Relaxed structures: MgSe/CdSe on ZnTe(001)

Each layer is strained to the substrate's lattice, and an alloy is one quasirandom cell.

A superlattice of the two layers (Cd6Mg6Se12), relaxed in r2SCAN:
24
Lattice="4.3042 0 0 0 4.3042 0 0 0 35.5305" pbc="T T T"
Mg 0 0 0.701
Se 2.152 0 2.121
Mg 2.152 2.152 3.541
Se 0 2.152 4.961
Mg 0 0 6.38
Se 2.152 0 7.799
Mg 2.152 2.152 9.217
Se 0 2.152 10.635
Mg 0 0 12.052
Se 2.152 0 13.468
Mg 2.152 2.152 14.883
Se 0 2.152 16.285
Cd 0 0 17.837
Se 2.152 0 19.381
Cd 2.152 2.152 20.922
Se 0 2.152 22.465
Cd 0 0 24.007
Se 2.152 0 25.55
Cd 2.152 2.152 27.094
Se 0 2.152 28.637
Cd 0 0 30.182
Se 2.152 0 31.726
Cd 2.152 2.152 33.272
Se 0 2.152 34.825
